Relaxed structures from a DFT study of Co substituting for Ir at the Σ3 (112)[1-10] symmetric tilt grain boundary in CsCl-type IrAl

They can include metastable forms and reference structures, such as a clean host or a free molecule. Learned potentials proposed many of the starting structures, and made any amorphous part.

A slab (Al80CoIr79, net moment 1.7 μB), relaxed in r2SCAN with the first 24 atoms held:
160
Lattice="8.4672 5.1851 0 -8.4672 5.1851 0 0 0 36.31" pbc="T T F"
Al -0.002 0.932 17.431
Ir -4.236 3.514 17.407
Ir -0.002 3.514 17.407
Ir 4.231 3.514 17.407
Al -4.236 6.117 17.431
Al -0.002 6.117 17.431
Al 4.231 6.117 17.431
Ir -0.002 8.699 17.407
Ir -2.119 1.817 18.763
Ir 2.114 1.817 18.763
Al -6.353 4.407 18.77
Al -2.119 4.407 18.77
Al 2.114 4.407 18.77
Al 6.348 4.407 18.77
Ir -2.119 7.002 18.763
Ir 2.114 7.002 18.763
Al -0.002 0.924 20.101
Ir -4.236 3.503 20.126
Ir -0.002 3.503 20.126
Ir 4.231 3.503 20.126
Al -4.236 6.109 20.101
Al -0.002 6.109 20.101
Al 4.231 6.109 20.101
Ir -0.002 8.688 20.126
Al -6.329 5.981 6.516
Al -2.142 5.981 6.515
Al 2.068 5.964 6.498
Al 6.396 5.963 6.498
Ir -2.161 3.326 6.641
Ir 2.156 8.512 6.64
Ir 2.132 3.403 6.663
Ir -2.136 8.586 6.662
Al -4.237 4.308 7.543
Al -0.024 4.271 7.505
Al 0.018 9.456 7.507
Al 4.23 4.318 7.572
Ir 0.012 1.652 7.677
Ir -4.234 6.85 7.69
Ir -0.017 6.835 7.678
Co 4.231 6.925 7.691
Al -2.139 2.57 8.916
Al 2.111 2.583 8.929
Al -2.118 7.768 8.929
Al 2.131 7.756 8.915
Ir -6.357 5.171 8.962
Ir -2.118 5.17 8.961
Ir 2.125 5.191 8.958
Ir 6.333 5.191 8.957
Al -0.006 0.874 10.074
Ir -4.238 3.459 10.145
Al -4.237 6.061 10.079
Al -0.001 6.058 10.074
Al 4.23 6.074 10.052
Ir -0.013 3.47 10.153
Ir 4.23 3.483 10.159
Ir 0.005 8.656 10.152
Al -6.348 4.332 11.35
Al -2.125 4.332 11.35
Al 2.11 4.334 11.346
Al 6.351 4.334 11.346
Ir -2.124 1.735 11.374
Ir 2.112 1.74 11.372
Ir -2.119 6.924 11.371
Ir 2.116 6.921 11.374
Ir -0.003 0.029 12.585
Al -4.237 2.62 12.555
Al -0.005 2.618 12.553
Al 4.23 2.621 12.557
Ir -4.237 5.218 12.587
Ir -0.004 5.214 12.584
Ir 4.229 5.213 12.588
Al -0.001 7.803 12.552
Ir -2.12 3.486 13.797
Ir 2.111 3.487 13.798
Al -6.353 6.077 13.803
Al -2.121 6.077 13.803
Al 2.115 6.075 13.802
Al 6.346 6.075 13.802
Ir -2.118 8.671 13.797
Ir 2.113 8.671 13.797
Ir -0.004 1.769 14.998
Al -4.237 4.363 15.018
Al -0.003 4.362 15.018
Al 4.231 4.363 15.017
Ir -4.237 6.957 15
Ir -0.002 6.954 14.998
Ir 4.23 6.956 14.999
Al -0.004 9.547 15.018
Ir -6.354 5.23 16.247
Ir -2.119 5.23 16.247
Ir 2.114 5.231 16.248
Ir 6.347 5.231 16.248
Al -2.119 2.633 16.272
Al 2.114 2.633 16.271
Al -2.119 7.818 16.271
Al 2.114 7.818 16.272
Al -2.12 2.627 21.269
Al 2.114 2.627 21.269
Ir -6.353 5.228 21.278
Ir -2.12 5.228 21.278
Ir 2.114 5.228 21.278
Ir 6.348 5.228 21.278
Al -2.119 7.812 21.269
Al 2.114 7.812 21.269
Ir -0.003 1.754 22.534
Al -4.237 4.35 22.512
Al 4.23 4.35 22.512
Al -0.003 4.35 22.512
Ir -4.237 6.939 22.534
Ir -0.003 6.939 22.534
Ir 4.23 6.939 22.534
Al -0.004 9.535 22.512
Ir -2.121 3.487 23.723
Ir 2.112 3.487 23.723
Al -6.354 6.07 23.748
Al -2.12 6.07 23.748
Al 2.114 6.07 23.748
Al 6.347 6.07 23.748
Ir -2.121 8.672 23.723
Ir 2.112 8.672 23.723
Ir -0.004 0.002 24.944
Ir -4.238 5.186 24.944
Ir -0.004 5.187 24.944
Ir 4.229 5.186 24.944
Al -4.237 2.6 24.966
Al -0.003 2.6 24.966
Al 4.23 2.6 24.966
Al -0.003 7.785 24.966
Ir -2.121 1.741 26.157
Ir 2.113 1.741 26.157
Al -6.354 4.329 26.24
Al -2.12 4.329 26.24
Al 2.113 4.329 26.24
Al 6.347 4.329 26.24
Ir -2.121 6.926 26.157
Ir 2.113 6.926 26.157
Al -0.003 0.839 27.388
Ir -4.237 3.436 27.351
Ir -0.004 3.436 27.351
Ir 4.23 3.436 27.351
Al -4.236 6.024 27.388
Al -0.003 6.024 27.388
Al 4.231 6.024 27.388
Ir -0.004 8.621 27.351
Ir -6.35 5.107 28.639
Ir -2.116 5.107 28.639
Ir 2.117 5.107 28.639
Ir 6.351 5.107 28.639
Al -2.119 2.564 28.804
Al 2.115 2.563 28.804
Al -2.119 7.749 28.804
Al 2.114 7.749 28.804
Ir -0.001 1.634 29.66
Ir -4.234 6.819 29.66
Ir -0.001 6.819 29.66
Ir 4.233 6.819 29.66
Al -4.233 4.229 29.812
Al 0.001 4.229 29.813
Al 4.234 4.229 29.812
Al 0.001 9.415 29.812
